Relaxed surfaces of RhGe (Pnma)

Miller indices refer to the conventional cell with roughly a = 5.7 Å, b = 3.2 Å, c = 6.5 Å. A slab's termination, or an adsorbate's site, needn't be the most stable one. Unless it was free, the lattice is the bulk crystal's, which may come from another functional.

A (011) slab with C added as an adsorbate (CGe12Rh12), relaxed in RPBE with the first 14 atoms held:
25
Lattice="5.7431 0 0 0 7.3402 0 0 0 22.2229" pbc="T T F"
Ge 3.958 0.952 6.158
Ge 4.656 4.622 6.158
Rh 0.025 2.51 6.778
Rh 2.846 6.18 6.778
Rh 2.953 3.041 7.017
Rh 5.661 6.711 7.017
Ge 1.703 0.928 7.745
Ge 1.169 4.598 7.745
Ge 4.622 2.904 8.933
Ge 3.993 6.574 8.933
Rh 0.017 0.806 9.784
Rh 2.855 4.476 9.784
Rh 2.889 1.315 9.939
Rh 5.726 4.985 9.939
Ge 1.769 6.549 10.793
Ge 1.135 2.889 10.859
Ge 4.56 1.227 11.83
Ge 3.985 4.896 11.988
Rh 0.268 6.702 12.928
Rh 2.565 2.419 12.99
Rh 5.548 3.361 12.963
Rh 3.013 6.949 13.2
C 1.512 0.824 13.28
Ge 1.76 4.725 13.7
Ge 4.861 1.359 14.423

A (011) slab with C added as an adsorbate (CGe12Rh12), relaxed in RPBE with the first 14 atoms held:
25
Lattice="5.7431 0 0 0 7.3402 0 0 0 22.2229" pbc="T T F"
Ge 3.958 0.952 6.158
Ge 4.656 4.622 6.158
Rh 0.025 2.51 6.778
Rh 2.846 6.18 6.778
Rh 2.953 3.041 7.017
Rh 5.661 6.711 7.017
Ge 1.703 0.928 7.745
Ge 1.169 4.598 7.745
Ge 4.622 2.904 8.933
Ge 3.993 6.574 8.933
Rh 0.017 0.806 9.784
Rh 2.855 4.476 9.784
Rh 2.889 1.315 9.939
Rh 5.726 4.985 9.939
Ge 1.758 6.553 10.652
Ge 1.156 2.906 10.82
Ge 4.633 1.394 12.002
Ge 4.021 4.987 11.975
Rh 0.101 6.571 12.52
Rh 2.873 7.141 12.738
Rh 2.824 2.943 12.777
Rh 0.005 3.421 12.949
Ge 1.156 1.416 13.93
Ge 1.817 4.979 13.916
C 1.307 6.841 14.172

A (011) slab with C added as an adsorbate (CGe12Rh12), relaxed in RPBE with the first 14 atoms held:
25
Lattice="5.7431 0 0 0 7.3402 0 0 0 22.2229" pbc="T T F"
Ge 3.958 0.952 6.158
Ge 4.656 4.622 6.158
Rh 0.025 2.51 6.778
Rh 2.846 6.18 6.778
Rh 2.953 3.041 7.017
Rh 5.661 6.711 7.017
Ge 1.703 0.928 7.745
Ge 1.169 4.598 7.745
Ge 4.622 2.904 8.933
Ge 3.993 6.574 8.933
Rh 0.017 0.806 9.784
Rh 2.855 4.476 9.784
Rh 2.889 1.315 9.939
Rh 5.726 4.985 9.939
Ge 1.092 2.883 10.846
Ge 1.746 6.549 10.802
Ge 4.611 1.076 11.936
Ge 4.062 4.792 11.942
Rh 0.083 6.329 12.757
Rh 2.91 6.923 12.961
Rh 2.991 2.652 13.14
Rh 5.742 3.238 13.305
Ge 1.082 1.021 13.699
Ge 1.836 4.864 13.652
C 4.268 3.016 14.425

A (011) slab with C added as an adsorbate (CGe12Rh12), relaxed in RPBE with the first 14 atoms held:
25
Lattice="5.7431 0 0 0 7.3402 0 0 0 22.2229" pbc="T T F"
Ge 3.958 0.952 6.158
Ge 4.656 4.622 6.158
Rh 0.025 2.51 6.778
Rh 2.846 6.18 6.778
Rh 2.953 3.041 7.017
Rh 5.661 6.711 7.017
Ge 1.703 0.928 7.745
Ge 1.169 4.598 7.745
Ge 4.622 2.904 8.933
Ge 3.993 6.574 8.933
Rh 0.017 0.806 9.784
Rh 2.855 4.476 9.784
Rh 2.889 1.315 9.939
Rh 5.726 4.985 9.939
Ge 1.107 2.877 10.8
Ge 1.736 6.566 10.818
Ge 4.522 1.121 11.89
Ge 4.13 4.765 12.027
Rh 2.793 2.715 12.698
Rh 0.073 6.468 12.82
Rh 0.006 3.07 13.043
Rh 2.899 6.875 12.964
C 0.189 1.076 13.435
Ge 1.755 4.786 13.638
Ge 1.824 1.209 14.564

A (011) slab with CH3 added as an adsorbate (CGe12H3Rh12), relaxed in RPBE with the first 14 atoms held:
28
Lattice="5.7431 0 0 0 7.3402 0 0 0 22.2229" pbc="T T F"
Ge 3.958 0.952 6.158
Ge 4.656 4.622 6.158
Rh 0.025 2.51 6.778
Rh 2.846 6.18 6.778
Rh 2.953 3.041 7.017
Rh 5.661 6.711 7.017
Ge 1.703 0.928 7.745
Ge 1.169 4.598 7.745
Ge 4.622 2.904 8.933
Ge 3.993 6.574 8.933
Rh 0.017 0.806 9.784
Rh 2.855 4.476 9.784
Rh 2.889 1.315 9.939
Rh 5.726 4.985 9.939
Ge 1.132 2.882 10.765
Ge 1.743 6.567 10.761
Ge 4.645 1.281 12.034
Ge 4.031 4.947 11.993
Rh 0.098 6.49 12.636
Rh 2.784 2.822 12.653
Rh 5.739 3.375 12.852
Rh 2.893 7.064 12.861
Ge 1.79 4.935 13.567
Ge 1.102 1.258 13.797
C 0.793 1.236 15.784
H 5.456 1.221 15.978
H 1.255 0.338 16.214
H 1.235 2.137 16.229
